Relaxed structures from a DFT study of Si on Ga's site at the As core of the 90° Shockley partial in GaAs (F-43m)

They can include metastable forms and reference structures, such as a clean host or a free molecule. Learned potentials proposed many of the starting structures, and made any amorphous part.

The defect in the dipole's cell (As288Ga287Si, net moment 1 μB), relaxed in r2SCAN:
576
Lattice="19.6274 -19.6999 0.0151 21.968 19.6999 -0.0305 0 0 16.0337" pbc="T T T"
Ga 22.721 -15.997 0.009
As 22.622 -13.539 0.008
Ga 18.001 -12.709 0.009
Ga 24.903 -12.681 0.004
As 10.978 -10.26 0.017
As 17.971 -10.249 0.008
As 24.876 -10.236 0.005
Ga 20.29 -9.433 0.008
Ga 27.176 -9.439 0.001
As 20.33 -6.976 0.007
As 27.196 -6.992 0.015
Ga 29.48 -6.171 0.023
Ga 8.596 -6.118 0.015
Ga 15.702 -6.14 0.002
Ga 22.647 -6.149 0.005
As 8.503 -3.661 0.016
As 15.827 -3.683 0
As 22.749 -3.694 0.012
As 29.556 -3.733 0.022
Ga 3.812 -2.867 0.01
Ga 18.185 -2.868 0.007
Ga 25.057 -2.854 0.012
As 18.522 -0.424 0.007
Ga 1.11 0.416 0.016
Ga 20.841 0.422 -0.005
As 28.152 2.83 -0.013
As 35.444 2.826 -0.006
As 21.137 2.87 0.004
As 14.356 3.002 -0.004
Ga 16.64 3.748 0.005
Ga 23.47 3.704 0.003
Ga 37.754 3.712 -0.019
As 30.596 6.08 0.019
As 16.71 6.184 0.008
As 23.581 6.16 0.002
Ga 32.93 6.947 -0.008
Ga 19.005 6.989 0.001
Ga 25.912 6.973 0.004
As 19.024 9.436 0.001
As 25.947 9.435 -0.002
Ga 14.43 10.205 0.019
Ga 21.322 10.263 -0.008
Ga 28.274 10.257 0.006
As 14.385 12.643 0.049
As 21.28 12.718 -0.015
As 28.247 12.722 -0.009
Ga 16.678 13.467 -0.023
Ga 23.584 13.542 -0.016
Ga 18.856 16.8 -0.026
As 3.45 -0.415 0.075
Ga 7.907 0.396 0.058
Ga 30.562 3.583 0.065
Ga 31.865 -3.004 0.194
Ga 13.883 0.619 0.274
As 32.406 -0.618 0.659
Ga 11.64 0.608 1.306
As 34.701 -0.611 1.721
Ga 12.179 -6.051 1.944
As 12.239 -3.569 1.854
As 28.739 -0.46 1.949
As 10.967 2.932 1.898
Ga 8.7 7.008 1.949
As 16.983 -16.815 2.004
Ga 19.287 -15.984 2.012
As 19.17 -13.532 2.011
As 26.043 -13.507 1.991
Ga 14.468 -12.746 2.012
Ga 21.475 -12.714 2.011
As 14.466 -10.263 2.007
As 21.439 -10.259 2.01
As 28.304 -10.26 1.995
Ga 30.609 -9.504 2.002
Ga 9.817 -9.393 2.026
Ga 16.801 -9.433 2.014
Ga 23.738 -9.431 2.013
As 30.603 -7.078 1.996
As 16.842 -6.965 2.02
As 23.768 -6.979 2.012
As 9.829 -6.9 2.014
Ga 19.178 -6.152 2.015
Ga 26.067 -6.162 2.015
As 5.026 -3.671 2.022
As 19.296 -3.694 2.025
As 26.16 -3.711 2.006
Ga 35.104 -3.023 1.99
Ga 21.629 -2.858 2.016
Ga 28.462 -2.912 2.023
Ga 14.681 -2.808 1.984
As 21.92 -0.409 2.017
Ga 17.493 0.41 2.04
Ga 24.256 0.432 1.982
Ga 39.29 0.433 1.966
As 4.236 2.871 1.998
As 17.713 2.867 2.01
As 24.622 2.874 2.005
Ga 34.148 3.569 1.996
Ga 20.016 3.697 2.012
Ga 27 3.67 2.005
Ga 6.49 3.751 1.961
Ga 13.207 3.826 1.97
As 27.083 6.139 2.007
As 34.098 6.071 1.988
As 13.263 6.249 1.998
As 20.127 6.153 2.007
Ga 29.435 6.933 2.03
Ga 15.572 6.983 2.01
Ga 22.436 6.985 2.006
As 15.578 9.42 2.02
As 22.471 9.444 2.001
As 29.464 9.424 2.009
Ga 17.869 10.24 2.004
Ga 24.788 10.269 2.001
As 17.823 12.687 1.995
As 24.76 12.73 1.993
Ga 20.112 13.522 1.988
Ga 27.08 13.567 1.998
As 20.011 15.975 1.975
Ga 22.29 16.815 1.975
As 21.97 19.272 1.982
Ga 32.887 -6.294 2.103
Ga 7.346 -2.793 2.062
As 15.204 -0.397 2.066
Ga 4.65 0.422 2.064
As 31.699 2.761 2.119
As 32.854 -3.868 2.213
As 7.032 -0.339 2.203
Ga 31.002 0.388 2.397
As 11.751 -0.361 3.635
Ga 35.705 0.415 3.848
Ga 11.19 -2.751 3.914
As 38.087 -0.428 3.9
Ga 27.64 0.401 3.926
Ga 9.855 3.8 3.926
As 9.844 6.233 3.945
As 20.44 -16.824 4.014
Ga 22.731 -15.996 4.02
As 15.676 -13.542 4.011
As 22.617 -13.545 4.015
Ga 17.999 -12.718 4.013
Ga 24.907 -12.724 4.01
As 10.982 -10.264 4.023
As 17.972 -10.259 4.014
As 24.863 -10.276 4.011
Ga 27.155 -9.478 4.002
Ga 13.305 -9.388 4.004
Ga 20.289 -9.44 4.014
As 20.328 -6.983 4.015
As 27.157 -7.045 4.01
As 13.326 -6.899 3.984
Ga 29.462 -6.326 4.011
Ga 15.683 -6.109 4.024
Ga 22.637 -6.149 4.014
Ga 8.674 -6.003 4.025
As 29.457 -3.915 4.001
As 36.239 -3.765 4.011
As 22.756 -3.696 4.013
As 15.774 -3.643 4.036
As 8.7 -3.495 4.03
Ga 3.788 -2.879 4.015
Ga 18.154 -2.85 4.028
Ga 25.068 -2.867 4.007
As 3.447 -0.424 4.017
As 25.333 -0.417 3.996
Ga 1.133 0.421 3.993
As 28.142 2.826 4.032
As 14.278 2.878 3.961
As 21.147 2.872 4.016
As 35.417 2.857 3.981
As 7.572 2.998 3.99
Ga 16.576 3.682 4.006
Ga 23.48 3.707 4.009
Ga 37.754 3.699 3.97
As 16.678 6.137 4.012
As 23.593 6.167 4.008
Ga 32.939 6.942 4.002
Ga 12.132 7.021 4.005
Ga 18.978 6.96 4.008
Ga 25.926 6.987 4.008
As 12.125 9.449 4.011
As 19.008 9.413 4.004
As 25.97 9.457 4.002
Ga 14.437 10.194 4.032
Ga 21.307 10.249 4.004
Ga 28.302 10.297 4.005
As 21.266 12.704 3.994
As 28.307 12.782 3.995
Ga 16.686 13.486 4.008
Ga 23.57 13.53 3.993
As 23.459 15.985 3.981
Ga 18.855 16.82 3.967
As 18.5 -0.406 4.093
Ga 14.047 0.401 4.052
Ga 20.84 0.423 4.051
Ga 30.567 3.604 4.118
As 30.595 6.092 4.064
As 14.419 12.622 4.064
Ga 31.669 -3.039 4.215
Ga 8.069 0.608 4.29
As 31.15 -0.639 4.725
Ga 10.307 0.598 5.33
As 28.866 -0.614 5.781
As 34.798 -0.476 5.895
Ga 39.254 0.42 5.919
As 10.938 2.924 5.908
As 16.96 -16.824 6.008
Ga 19.272 -15.996 6.016
As 19.161 -13.54 6.02
As 26.042 -13.505 6.027
Ga 14.509 -12.702 6.015
Ga 21.468 -12.723 6.021
As 21.431 -10.266 6.021
As 28.307 -10.261 6.003
As 14.487 -10.234 6.005
Ga 30.605 -9.479 6.032
Ga 9.818 -9.395 6.027
Ga 16.818 -9.422 6.017
Ga 23.731 -9.441 6.012
As 16.86 -6.962 6.015
As 23.757 -6.991 6.019
As 9.829 -6.903 6.027
Ga 26.056 -6.191 6.009
Ga 12.176 -6.053 6.008
Ga 19.194 -6.149 6.022
As 5.001 -3.702 6.012
As 19.317 -3.695 6.018
As 26.129 -3.748 6.019
As 12.226 -3.566 6.007
Ga 28.427 -3.013 5.982
Ga 21.652 -2.86 6.021
Ga 35.085 -2.938 5.995
Ga 7.307 -2.813 6.013
As 21.981 -0.415 6.034
Ga 24.301 0.439 6.021
As 4.232 2.876 6.013
As 17.69 2.865 6.018
As 24.617 2.883 6.02
Ga 13.226 3.721 5.976
Ga 20.008 3.688 6.014
Ga 26.978 3.69 6.014
Ga 34.235 3.687 6.025
Ga 6.496 3.754 6.02
As 20.12 6.148 6.013
As 13.249 6.175 5.999
As 27.078 6.154 6.019
As 34.156 6.151 6.005
Ga 8.705 6.999 5.965
Ga 15.552 6.955 6.017
Ga 22.432 6.977 6.01
Ga 29.421 6.969 6.042
As 15.572 9.396 6.032
As 22.468 9.435 6.006
As 29.457 9.447 6.018
Ga 17.867 10.221 6.009
Ga 24.784 10.256 6.005
As 17.83 12.667 6.004
As 24.75 12.715 5.996
Ga 20.112 13.529 5.997
Ga 27.068 13.544 5.993
As 20.01 15.987 5.976
Ga 22.292 16.826 5.982
As 21.979 19.285 5.96
As 30.602 -7.05 6.05
Ga 32.899 -6.288 6.076
As 32.874 -3.86 6.137
Ga 14.636 -2.78 6.062
As 6.751 -0.403 6.095
Ga 4.472 0.412 6.054
Ga 17.309 0.421 6.086
As 31.909 2.819 6.13
As 14.919 -0.328 6.205
Ga 32.564 0.434 6.394
As 10.197 -0.388 7.638
Ga 10.813 -2.776 7.914
Ga 27.908 0.4 7.95
Ga 35.933 0.388 7.868
Ga 9.87 3.769 7.928
As 20.43 -16.825 8.023
Ga 22.721 -15.997 8.026
As 15.682 -13.53 8.024
As 22.623 -13.538 8.025
Ga 18.003 -12.708 8.027
Ga 24.904 -12.68 8.017
As 10.982 -10.253 8.035
As 17.974 -10.247 8.027
As 24.876 -10.235 8.018
Ga 13.315 -9.415 8.014
Ga 20.294 -9.43 8.027
Ga 27.177 -9.438 8.002
As 20.338 -6.971 8.033
As 27.199 -6.989 8.014
As 13.357 -6.942 7.991
Ga 29.485 -6.175 8.036
Ga 8.596 -6.118 8.032
Ga 15.705 -6.137 8.02
Ga 22.657 -6.144 8.032
As 36.238 -3.794 7.98
As 8.503 -3.661 8.033
As 15.831 -3.681 8.017
As 22.77 -3.686 8.03
As 29.569 -3.732 8.026
Ga 3.812 -2.866 8.027
Ga 18.189 -2.865 8.026
Ga 25.088 -2.853 8.02
As 18.53 -0.421 8.027
As 25.507 -0.416 7.961
As 38.231 -0.436 7.955
Ga 1.109 0.416 8.034
Ga 20.853 0.423 8.018
As 28.188 2.845 7.996
As 35.446 2.824 8.009
As 7.627 2.879 8
As 21.14 2.872 8.022
As 14.355 3.003 8.011
Ga 23.473 3.706 8.023
Ga 37.756 3.711 7.997
Ga 16.638 3.751 8.022
As 30.602 6.102 8.038
As 9.839 6.205 7.963
As 16.709 6.186 8.023
As 23.582 6.161 8.019
Ga 12.13 6.993 8.003
Ga 19.003 6.991 8.018
Ga 25.914 6.971 8.024
Ga 32.939 6.957 8.011
As 12.123 9.435 8.018
As 19.023 9.438 8.016
As 25.948 9.433 8.015
Ga 14.432 10.195 8.037
Ga 21.321 10.265 8.01
Ga 28.274 10.258 8.024
As 21.28 12.72 8.001
As 28.247 12.723 8.007
Ga 16.679 13.466 8.004
Ga 23.584 13.544 8
As 23.475 15.999 7.989
Ga 18.858 16.8 7.982
As 3.449 -0.415 8.093
Ga 7.907 0.396 8.075
Ga 30.59 3.616 8.087
As 14.391 12.628 8.072
Ga 31.886 -3.014 8.189
Ga 13.88 0.62 8.291
As 32.449 -0.628 8.653
Ga 11.638 0.608 9.324
As 34.722 -0.619 9.738
As 12.239 -3.568 9.87
As 10.966 2.931 9.915
As 16.983 -16.815 10.022
Ga 19.287 -15.983 10.029
As 19.173 -13.529 10.029
As 26.043 -13.505 10.007
Ga 14.472 -12.743 10.029
Ga 21.479 -12.71 10.028
As 14.469 -10.26 10.025
As 21.447 -10.254 10.028
As 28.3 -10.263 10.002
Ga 30.599 -9.512 10.046
Ga 9.818 -9.392 10.044
Ga 16.804 -9.43 10.032
Ga 23.748 -9.425 10.026
As 16.845 -6.961 10.039
As 23.796 -6.973 10.041
As 9.829 -6.899 10.032
Ga 12.179 -6.051 9.96
Ga 19.182 -6.148 10.034
Ga 26.095 -6.139 10.008
As 5.025 -3.671 10.04
As 19.308 -3.688 10.041
As 26.178 -3.695 10.032
Ga 35.129 -3.03 9.999
Ga 21.644 -2.851 10.03
Ga 28.488 -2.924 10.032
Ga 14.681 -2.808 9.999
As 28.823 -0.472 10.021
As 21.975 -0.406 10.017
Ga 24.338 0.425 9.983
Ga 39.278 0.433 9.978
As 4.237 2.872 10.015
As 17.713 2.869 10.025
As 24.639 2.872 10.016
Ga 34.153 3.575 10.012
Ga 20.017 3.699 10.027
Ga 27.017 3.658 10.033
Ga 6.49 3.752 9.978
Ga 13.208 3.818 9.988
As 27.09 6.131 10.021
As 34.104 6.075 10.006
As 13.269 6.239 10.019
As 20.127 6.154 10.022
Ga 8.701 7 9.964
Ga 15.576 6.98 10.029
Ga 22.436 6.986 10.023
As 15.584 9.416 10.038
As 22.472 9.445 10.017
As 29.464 9.427 10.027
Ga 17.874 10.24 10.022
Ga 24.788 10.27 10.017
As 17.832 12.687 10.014
As 24.761 12.731 10.009
Ga 20.118 13.525 10.006
Ga 27.08 13.568 10.015
As 20.008 15.978 9.99
Ga 22.288 16.818 9.991
As 21.963 19.275 9.997
As 30.573 -7.049 10.085
Ga 32.908 -6.309 10.126
Ga 7.346 -2.793 10.08
As 15.204 -0.397 10.08
Ga 4.649 0.422 10.081
Ga 17.493 0.411 10.054
As 31.715 2.777 10.129
Ga 29.438 6.937 10.053
As 32.889 -3.901 10.19
As 7.031 -0.339 10.22
Ga 31.118 0.384 10.407
As 11.751 -0.362 11.652
Ga 11.189 -2.752 11.931
As 38.084 -0.428 11.919
Ga 35.699 0.412 11.879
Ga 9.855 3.797 11.943
As 20.443 -16.818 12.031
Ga 22.736 -15.988 12.037
As 15.677 -13.544 12.028
As 22.627 -13.532 12.032
Ga 17.999 -12.717 12.03
Ga 24.92 -12.707 12.027
As 10.982 -10.265 12.04
As 17.974 -10.257 12.031
As 24.883 -10.249 12.029
Ga 27.191 -9.478 12.021
Ga 13.304 -9.389 12.021
Ga 20.293 -9.437 12.031
As 20.336 -6.979 12.032
As 27.225 -7.007 12.032
As 13.325 -6.899 12
Si 29.471 -6.262 12.04
Ga 15.681 -6.108 12.04
Ga 22.647 -6.142 12.032
Ga 8.674 -6.004 12.042
As 36.241 -3.766 12.034
As 22.765 -3.69 12.031
As 8.699 -3.495 12.047
Ga 3.786 -2.878 12.032
Ga 25.076 -2.855 12.037
Ga 18.156 -2.847 12.04
As 3.444 -0.422 12.032
As 25.375 -0.414 12.019
Ga 1.129 0.425 12.008
Ga 20.859 0.422 12.047
Ga 27.709 0.366 12.038
As 14.282 2.871 11.977
As 21.152 2.872 12.027
As 35.412 2.854 12.001
As 7.571 2.998 12.007
Ga 16.578 3.68 12.023
Ga 23.486 3.7 12.024
Ga 37.749 3.697 11.988
As 16.681 6.136 12.031
As 9.845 6.231 11.962
As 23.596 6.163 12.021
Ga 32.938 6.939 12.02
Ga 12.137 7.005 12.022
Ga 18.981 6.959 12.025
Ga 25.928 6.983 12.021
As 12.138 9.437 12.028
As 19.012 9.412 12.022
As 25.97 9.454 12.016
Ga 21.31 10.25 12.02
Ga 28.302 10.297 12.023
As 21.27 12.706 12.011
As 28.307 12.782 12.013
Ga 16.7 13.487 12.026
Ga 23.573 13.532 12.009
As 23.457 15.986 11.998
Ga 18.856 16.821 11.986
As 29.499 -3.907 12.053
As 15.775 -3.641 12.05
As 18.513 -0.405 12.098
Ga 14.048 0.395 12.067
As 28.152 2.813 12.057
Ga 30.567 3.594 12.136
As 30.598 6.086 12.082
Ga 14.45 10.188 12.053
As 14.433 12.615 12.086
Ga 31.774 -3.043 12.186
Ga 8.069 0.607 12.307
As 31.318 -0.688 12.593
Ga 10.307 0.598 13.347
As 28.911 -0.553 13.938
As 34.832 -0.477 13.946
Ga 39.251 0.42 13.94
As 10.939 2.922 13.925
As 16.959 -16.824 14.027
Ga 19.272 -15.995 14.033
As 19.163 -13.539 14.037
As 26.042 -13.503 14.045
Ga 14.503 -12.708 14.032
Ga 21.471 -12.72 14.038
As 21.437 -10.262 14.037
As 28.305 -10.265 14.031
As 14.483 -10.238 14.021
Ga 30.597 -9.489 14.025
Ga 9.817 -9.397 14.044
Ga 16.815 -9.424 14.032
Ga 23.738 -9.435 14.033
As 16.855 -6.964 14.029
As 23.779 -6.985 14.027
As 30.576 -7.026 14.008
As 9.828 -6.905 14.044
Ga 19.188 -6.15 14.034
Ga 12.174 -6.054 14.024
As 5 -3.701 14.028
As 19.311 -3.696 14.031
As 26.141 -3.727 14.047
As 12.226 -3.566 14.023
Ga 21.644 -2.86 14.035
Ga 28.425 -2.927 14.045
Ga 35.097 -2.936 14.027
Ga 7.307 -2.813 14.029
As 21.969 -0.415 14.041
Ga 24.287 0.434 14.03
As 4.233 2.878 14.029
As 17.692 2.863 14.033
As 24.618 2.879 14.035
Ga 13.229 3.711 13.992
Ga 20.01 3.685 14.028
Ga 26.981 3.692 14.033
Ga 34.217 3.672 14.044
Ga 6.496 3.754 14.036
As 20.122 6.145 14.029
As 34.15 6.14 14.022
As 13.257 6.163 14.012
As 27.076 6.155 14.033
Ga 8.707 6.991 13.984
Ga 15.557 6.953 14.036
Ga 22.435 6.974 14.025
As 22.469 9.433 14.022
As 29.458 9.443 14.035
Ga 17.873 10.22 14.026
Ga 24.785 10.255 14.02
As 17.839 12.667 14.021
As 24.751 12.714 14.012
Ga 20.118 13.531 14.014
Ga 27.068 13.544 14.01
As 20.008 15.988 13.997
Ga 22.29 16.827 14
As 21.978 19.287 13.977
Ga 32.91 -6.264 14.08
Ga 26.078 -6.161 14.057
Ga 14.636 -2.781 14.077
As 6.75 -0.403 14.111
Ga 4.471 0.413 14.069
Ga 17.315 0.419 14.095
As 31.896 2.784 14.144
Ga 29.421 6.963 14.059
As 15.578 9.396 14.055
As 32.88 -3.847 14.172
As 14.923 -0.33 14.218
Ga 32.571 0.392 14.367
As 10.197 -0.388 15.655
Ga 10.814 -2.776 15.93
Ga 27.76 0.386 15.921
Ga 35.949 0.395 15.908
Ga 9.871 3.768 15.945
As 20.431 -16.825 16.04
As 15.68 -13.531 16.04
Ga 13.311 -9.42 16.029
As 13.354 -6.946 16.007
As 36.235 -3.794 16.013
As 25.392 -0.416 16.023
As 38.24 -0.436 15.985
As 7.628 2.879 16.016
As 9.839 6.205 15.983
Ga 12.132 6.992 16.004
As 12.125 9.433 16.011
As 23.475 15.998 16.005
